Relaxed structures from a DFT study of a C vacancy near the interface of SiO2 on the polar faces of 4H-SiC

They can include metastable forms and reference structures, such as a clean host or a free molecule. Learned potentials proposed many of the starting structures, and made any amorphous part.

A periodic cell (C181H16O126Si240, charge -1, net moment 1 μB), relaxed in HSE06:
563
Lattice="10.6704 11.089 0 -11.524 11.089 0 -0.8096 0.6209 25.9901" pbc="T T T"
C 4.057 4.634 0.513
C 3.629 15.726 0.51
C 3.165 7.625 0.636
C 2.737 18.717 0.637
C 0.968 5.302 0.733
C -4.945 6.866 0.711
C 6.153 6.864 0.714
C -2.827 9.034 0.711
C 8.271 9.032 0.715
C -3.564 12.139 0.744
C 7.536 12.137 0.742
C -6.59 12.722 0.66
C 4.506 12.725 0.657
C 0.54 16.391 0.734
C 1.886 2.382 0.776
C -1.084 3.054 0.805
C -1.914 6.071 0.81
C 0.18 8.292 0.812
C -5.794 9.819 0.791
C 5.303 9.818 0.792
C -8.781 10.563 0.774
C 2.316 10.563 0.769
C -0.676 11.205 0.777
C 10.423 11.203 0.784
C 1.457 13.473 0.769
C -1.513 14.143 0.802
C -4.495 14.981 0.793
C 6.604 14.982 0.785
C -2.342 17.158 0.818
C -0.247 19.38 0.818
Si 2.75 5.853 1.182
Si -7.898 13.987 1.246
Si 3.198 13.989 1.242
Si 2.321 16.944 1.181
Si -6.225 8.089 1.342
Si 4.873 8.088 1.343
Si -4.066 10.33 1.283
Si 7.031 10.328 1.284
Si -5.791 16.22 1.306
Si 5.306 16.221 1.3
Si 0.606 3.582 1.399
Si -2.362 4.324 1.398
Si -0.228 6.587 1.444
Si -3.246 7.324 1.356
Si 1.892 8.821 1.352
Si -1.118 9.503 1.386
Si -7.065 11.045 1.375
Si 4.032 11.046 1.37
Si -10.066 11.752 1.397
Si 1.03 11.754 1.391
Si -4.93 13.267 1.367
Si 6.169 13.267 1.359
Si 0.177 14.67 1.397
Si -2.79 15.411 1.404
Si -0.656 17.675 1.449
Si -3.674 18.412 1.362
Si 1.465 19.91 1.357
Si -1.545 20.59 1.393
Si -1.894 12.457 1.51
Si 9.204 12.456 1.512
C 2.75 5.844 3.13
C 2.32 16.935 3.128
C -3.224 7.322 3.236
C -6.223 8.076 3.222
C 4.875 8.074 3.223
C 1.903 8.807 3.236
C -4.066 10.316 3.198
C 7.032 10.315 3.198
C 4.033 11.039 3.244
C -4.933 13.243 3.248
C 6.166 13.243 3.24
C -7.904 13.989 3.171
C 3.191 13.991 3.164
C -5.8 16.203 3.205
C 5.298 16.204 3.197
C -3.652 18.41 3.242
C 1.475 19.897 3.242
C 0.619 3.611 3.273
C -2.363 4.361 3.266
C -0.223 6.574 3.293
C -1.101 9.524 3.264
C -7.064 11.038 3.251
C -10.057 11.759 3.273
C 1.039 11.76 3.265
C -1.925 12.48 3.341
C 9.175 12.478 3.342
C 0.189 14.701 3.27
C -2.792 15.449 3.273
C -0.652 17.663 3.3
C -1.528 20.612 3.271
Si 2.341 4.128 3.83
Si 4.446 6.345 3.833
Si -4.509 8.575 3.84
Si 6.588 8.575 3.844
Si 4.88 14.48 3.844
Si 1.911 15.218 3.824
Si 4.018 17.433 3.827
Si 0.209 1.898 3.93
Si -0.653 4.847 3.896
Si -3.663 5.598 3.856
Si 1.496 7.073 3.854
Si -1.518 7.807 3.892
Si -7.494 9.31 3.874
Si 3.604 9.31 3.869
Si 0.616 10.028 3.884
Si -2.374 10.753 3.905
Si 8.722 10.752 3.909
Si -5.355 11.521 3.871
Si 5.742 11.521 3.865
Si -8.341 12.27 3.867
Si 2.755 12.271 3.858
Si -0.219 12.987 3.927
Si -3.229 13.725 3.9
Si 7.871 13.726 3.892
Si -6.217 14.48 3.854
Si -1.082 15.935 3.901
Si -4.09 16.687 3.865
Si 1.067 18.163 3.859
Si -1.947 18.895 3.899
Si 0.188 21.117 3.891
C 2.344 4.128 5.737
C -3.657 5.599 5.743
C 4.452 6.348 5.734
C 1.493 7.073 5.744
C -4.51 8.57 5.736
C 6.586 8.569 5.74
C 5.741 11.51 5.75
C 4.884 14.474 5.737
C 1.912 15.22 5.728
C 4.023 17.436 5.726
C 0.2 1.899 5.799
C -0.654 4.852 5.769
C -1.514 7.809 5.769
C -7.493 9.307 5.764
C 3.605 9.307 5.757
C 0.619 10.031 5.772
C -2.376 10.757 5.781
C 8.72 10.757 5.785
C -5.357 11.51 5.76
C -8.341 12.265 5.765
C 2.754 12.266 5.752
C -0.229 12.99 5.794
C -3.23 13.725 5.776
C 7.872 13.725 5.765
C -6.213 14.474 5.752
C -1.085 15.941 5.776
C -4.085 16.689 5.753
C 1.063 18.165 5.751
C -1.944 18.898 5.778
C 0.191 21.121 5.781
Si 0.64 3.631 6.384
Si -2.369 4.365 6.37
Si 2.762 5.847 6.388
Si -0.216 6.581 6.371
Si -3.235 7.33 6.361
Si -6.215 8.069 6.373
Si 4.88 8.074 6.38
Si 1.906 8.798 6.387
Si -1.087 9.534 6.4
Si -4.084 10.281 6.4
Si 7.008 10.282 6.403
Si -7.062 11.029 6.397
Si 4.035 11.031 6.387
Si -10.044 11.759 6.41
Si 1.053 11.761 6.401
Si -1.947 12.487 6.39
Si 9.15 12.487 6.388
Si -4.94 13.231 6.386
Si 6.161 13.232 6.368
Si -7.912 13.985 6.395
Si 3.181 13.987 6.379
Si 0.212 14.72 6.384
Si -2.799 15.453 6.382
Si -5.797 16.206 6.371
Si 5.3 16.203 6.358
Si 2.333 16.935 6.385
Si -0.646 17.669 6.379
Si -3.665 18.421 6.373
Si 1.478 19.889 6.396
Si -1.518 20.623 6.407
C -2.363 4.363 8.242
C -0.21 6.585 8.241
C -3.237 7.337 8.231
C 6.162 13.224 8.237
C 5.298 16.206 8.235
C -3.669 18.428 8.246
C 0.647 3.631 8.257
C 2.76 5.845 8.282
C -6.213 8.068 8.264
C 4.881 8.076 8.272
C -9.193 8.799 8.283
C 1.906 8.794 8.266
C -1.086 9.538 8.277
C -4.084 10.285 8.287
C 7.005 10.286 8.291
C -7.063 11.024 8.29
C 4.031 11.032 8.271
C -10.045 11.761 8.295
C 1.05 11.764 8.279
C -1.948 12.484 8.256
C 9.15 12.483 8.255
C -4.943 13.221 8.266
C -7.91 13.978 8.29
C 3.181 13.984 8.263
C 0.218 14.719 8.258
C -2.795 15.451 8.256
C -5.8 16.21 8.252
C 2.33 16.934 8.277
C -0.642 17.673 8.251
C -1.518 20.627 8.287
Si -1.056 3.109 8.846
Si -1.933 6.12 8.819
Si -4.534 14.955 8.846
Si 6.567 14.953 8.825
Si -2.366 17.21 8.834
Si 1.054 5.349 8.913
Si -4.934 6.834 8.885
Si -7.91 7.566 8.919
Si 3.186 7.571 8.924
Si 0.2 8.305 8.899
Si -2.8 9.049 8.901
Si -5.788 9.786 8.924
Si 5.292 9.801 8.939
Si -8.766 10.523 8.921
Si 2.328 10.522 8.9
Si -11.763 11.269 8.911
Si -0.661 11.269 8.907
Si -3.647 12.012 8.921
Si 7.445 12.014 8.912
Si -6.64 12.743 8.946
Si 4.46 12.76 8.91
Si -9.613 13.492 8.928
Si 1.488 13.489 8.923
Si -1.482 14.197 8.854
Si -7.49 15.702 8.926
Si 3.606 15.698 8.915
Si 0.626 16.436 8.915
Si -5.37 17.935 8.907
Si -0.233 19.392 8.907
Si -3.237 20.143 8.912
C -1.041 3.094 10.702
C -1.932 6.127 10.661
C -1.466 14.183 10.71
C -4.543 14.947 10.695
C 6.567 14.951 10.669
C -2.369 17.216 10.68
C 1.053 5.341 10.817
C -4.932 6.833 10.776
C -7.906 7.565 10.822
C 3.188 7.567 10.825
C 0.194 8.295 10.782
C -2.804 9.047 10.789
C -5.787 9.784 10.825
C 5.278 9.819 10.849
C -8.769 10.521 10.806
C 2.316 10.511 10.761
C -11.766 11.275 10.798
C -0.668 11.273 10.79
C -3.64 12.016 10.829
C 7.452 12.02 10.817
C 4.474 12.79 10.791
C -9.613 13.496 10.83
C 1.493 13.487 10.822
C -7.485 15.698 10.828
C 3.612 15.698 10.813
C 0.626 16.428 10.82
C -5.377 17.943 10.804
C -0.239 19.384 10.794
C -3.243 20.145 10.803
C -6.64 12.739 10.871
Si -2.359 4.362 11.081
Si -2.787 15.444 11.098
Si -1.512 1.428 11.449
Si -5.327 5.094 11.379
Si -0.256 6.564 11.392
Si -3.216 7.3 11.379
Si -9.203 8.793 11.421
Si 1.898 8.799 11.428
Si -1.083 9.542 11.388
Si -4.074 10.282 11.438
Si 6.993 10.296 11.442
Si 1.061 11.741 11.4
Si -10.052 11.762 11.408
Si 6.182 13.271 11.428
Si -5.757 16.199 11.404
Si -0.687 17.645 11.401
Si -3.655 18.398 11.399
Si -1.522 20.633 11.397
Si 0.604 3.62 11.455
Si 2.763 5.844 11.46
Si -6.196 8.058 11.462
Si 4.87 8.099 11.505
Si -7.074 10.996 11.482
Si 3.979 11.108 11.484
Si -1.922 12.512 11.458
Si -4.913 13.257 11.456
Si -7.92 13.989 11.502
Si 3.192 13.975 11.507
Si 0.194 14.696 11.456
Si 2.344 16.921 11.454
C -2.344 4.348 12.801
C -2.774 15.422 12.82
C 1.123 11.683 13.237
C -5.272 5.082 13.255
C -0.293 6.517 13.287
C -3.199 7.265 13.271
C 1.837 8.737 13.291
C -1.095 9.543 13.253
C -4.074 10.28 13.325
C 6.974 10.303 13.324
C -10.046 11.755 13.264
C -5.711 16.188 13.286
C -0.714 17.61 13.3
C -3.641 18.369 13.292
C 1.448 19.866 13.295
C -1.524 20.646 13.264
C -1.512 1.452 13.423
C 0.566 3.615 13.404
C 2.78 5.839 13.36
C -6.178 8.049 13.402
C -7.075 10.972 13.404
C -1.894 12.529 13.434
C -4.89 13.266 13.385
C 6.239 13.314 13.356
C 3.214 13.908 13.438
C 0.17 14.685 13.4
C 2.372 16.908 13.356
C 4.865 8.111 13.452
C -7.934 13.999 13.459
Si -0.899 4.793 13.833
Si -3.456 5.434 13.775
Si -1.503 7.804 13.831
Si -1.306 15.858 13.843
Si -3.878 16.525 13.797
Si -1.939 18.898 13.846
Si -2.723 2.896 13.856
Si -6.535 6.285 13.913
Si 4.53 6.325 13.945
Si 1.409 7.038 13.897
Si -10.487 10.032 13.88
Si 0.615 10.009 13.863
Si -2.356 10.769 13.922
Si 8.701 10.784 13.925
Si 5.717 11.614 13.949
Si 3.019 11.824 13.864
Si -3.139 13.958 13.876
Si 4.924 14.493 13.936
Si 1.002 18.125 13.892
Si 0.225 1.863 13.988
Si 2.251 4.178 14.037
Si -4.431 8.523 13.952
Si 6.621 8.549 13.97
Si -7.542 9.203 14.03
Si -5.349 11.515 13.964
Si -8.36 12.226 13.958
Si -0.103 12.913 13.979
Si -6.168 14.507 13.959
Si 1.877 15.196 14.029
Si 3.415 9.277 14.211
C -2.368 4.409 15.118
C -2.785 15.486 15.133
H 1.248 7.056 15.348
H 0.842 18.201 15.339
O -6.289 6.153 15.544
O -1.556 7.928 15.462
O -10.429 10.199 15.525
O 0.687 10.184 15.507
O 2.649 12.017 15.521
O -1.994 19.035 15.477
O 4.74 6.129 15.576
O -4.1 8.556 15.583
O 6.978 8.571 15.597
O -7.769 8.926 15.649
O -2.356 10.504 15.553
O 8.725 10.515 15.554
O -5.455 11.518 15.582
O 5.693 11.547 15.574
O -8.572 12.105 15.589
O 0.113 12.724 15.637
O -6.009 14.701 15.592
O 5.107 14.713 15.571
O 1.611 15.529 15.644
O 0.426 1.641 15.651
O 1.992 4.425 15.659
O 3.183 8.695 15.753
Si -2.6 8.993 16.11
Si -3.049 20.095 16.119
H -2.387 4.446 16.203
Si -9.995 11.617 16.211
Si 1.225 11.59 16.157
H -2.797 15.523 16.218
Si -6.37 15.969 16.527
Si 4.778 15.988 16.503
H -0.701 1.739 17.09
Si 2.366 5.016 17.124
Si -8.017 8.221 17.102
Si -5.294 11.824 17.144
Si 5.772 11.819 17.145
H -1.068 12.827 17.072
Si 1.997 16.194 17.073
O 2.028 17.812 17.075
O 2.353 6.619 17.237
Si 2.981 8.112 17.233
O -4.053 12.838 17.322
O 7.017 12.821 17.36
O -7.661 15.574 17.419
O 3.479 15.65 17.405
O -4.807 5.258 17.643
O -2.333 8.93 17.678
O -6.622 12.549 17.741
O 4.453 12.558 17.738
O -5.288 16.34 17.663
O -2.787 20.039 17.688
O -6.561 8.17 17.79
O 5.976 10.364 17.844
O 1.318 11.44 17.772
O -9.866 11.47 17.813
O 4.451 8.114 17.907
O -5.037 10.393 17.873
O -1.473 12.642 17.929
O -1.077 1.525 17.953
O -9.018 9.066 18.058
O 1.987 8.982 18.17
O 1.471 4.406 18.325
O 1.097 15.662 18.31
Si -2.888 13.235 18.367
Si 8.184 13.225 18.391
O -2.375 3.759 18.496
O -2.806 14.86 18.501
Si -5.513 9.043 18.635
O -2.126 6.466 18.713
Si 5.53 9.034 18.659
O -2.589 17.567 18.705
Si -2.69 7.974 18.922
Si -9.609 10.296 18.928
Si 1.474 10.306 18.939
Si -3.151 19.075 18.925
O -4.302 8.05 19.027
O -4.761 19.147 19.031
Si 4.128 13.301 19.14
Si -5.205 5.025 19.235
Si -6.951 13.269 19.156
O -8.516 13.615 19.346
O 2.568 13.688 19.292
Si -5.661 16.101 19.259
O -6.044 14.547 19.447
O 5.058 14.567 19.422
Si -2.386 5.052 19.473
Si -2.836 16.155 19.474
Si 1.462 14.797 19.642
Si 1.876 3.613 19.685
H -6.244 5.934 19.71
O 0.052 10.107 19.673
H -6.71 16.991 19.745
O -0.346 21.096 19.66
O -3.313 12.539 19.768
O 7.76 12.546 19.797
O -6.218 9.503 20.002
O 4.888 9.547 20.037
O -3.86 5.21 20.121
O -8.564 10.63 20.144
O -4.308 16.302 20.127
O -2.031 8.596 20.245
O 2.521 10.646 20.154
O 0.104 14.1 20.181
O 0.535 2.912 20.259
O -6.51 12.195 20.268
O 4.543 12.242 20.279
O -2.486 19.686 20.251
O -1.288 4.812 20.627
O -1.744 15.937 20.638
Si -7.018 10.724 20.663
Si 4.06 10.762 20.677
Si -1.007 9.7 20.816
Si -1.434 20.771 20.808
O 2.411 4.617 20.873
O 2.006 15.751 20.867
Si -0.517 3.564 21.316
O -1.873 10.96 21.346
O 9.256 10.972 21.315
Si 8.246 12.24 21.295
Si -2.849 12.252 21.279
Si -0.94 14.687 21.282
O -1.975 13.546 21.734
O -1.578 2.452 21.775
O 1.059 6.679 21.761
O 0.628 17.786 21.764
O -0.227 9.003 22.056
O -0.674 20.093 22.069
Si 1.649 5.225 22.175
O -6.57 10.659 22.221
O 4.497 10.697 22.237
O -4.183 12.04 22.196
O 6.92 12.005 22.213
Si 1.229 16.333 22.169
O 0.403 4.208 22.506
O -0.013 15.306 22.48
Si 0.204 7.626 22.755
Si -0.232 18.72 22.765
Si -5.474 11.526 23.057
Si 5.617 11.528 23.074
O -1.118 6.788 23.219
O -1.55 17.876 23.225
O 2.538 5.477 23.505
O 2.106 16.584 23.506
O -6.314 12.647 23.833
O 4.808 12.67 23.852
O 1.154 7.912 24.04
O 0.719 19.012 24.048
O -2.264 4.465 24.131
O -2.696 15.553 24.128
O -7.39 14.788 24.248
O 3.689 14.793 24.241
O -6.027 6 24.323
O -7.168 8.19 24.287
O 3.934 8.191 24.287
O -4.427 8.254 24.303
O 2.371 10.116 24.349
O -4.922 10.663 24.294
O 6.157 10.651 24.307
O -1.777 13.123 24.338
O -6.452 17.088 24.325
O -4.85 19.339 24.306
O -1.329 2.039 24.351
O -8.721 10.122 24.353
O -2.383 10.377 24.361
O -11.101 11.249 24.357
O -0.002 11.262 24.35
O -8.901 12.678 24.389
O 2.207 12.67 24.38
O -2.82 21.476 24.361
Si -1.502 5.88 24.491
Si -1.934 16.966 24.495
Si -7.844 16.26 24.616
Si 3.248 16.267 24.614
Si -5.785 7.521 24.837
Si 5.315 7.519 24.839
Si -8.662 8.568 24.78
Si 2.437 8.563 24.777
Si -3.784 9.68 24.849
Si -7.443 13.29 24.765
Si 3.656 13.297 24.765
Si 7.31 9.679 24.854
Si -9.601 11.327 24.925
Si 1.498 11.326 24.919
Si -1.467 11.633 24.907
Si 9.631 11.633 24.915
Si -2.296 3.126 25.074
Si -2.733 14.214 25.071
O -0.097 5.669 25.312
O -0.527 16.758 25.313
O -2.539 6.771 25.369
O -4.087 13.241 25.359
O 7.027 13.233 25.358
O -2.97 17.854 25.376
H 0.994 3.01 25.672
H -0.65 8.868 25.708
H 4.464 10.449 25.69
H -6.635 10.453 25.689
H 0.564 14.103 25.666
H -5.275 15.588 25.689
H 5.824 15.59 25.681
H -1.077 19.957 25.714
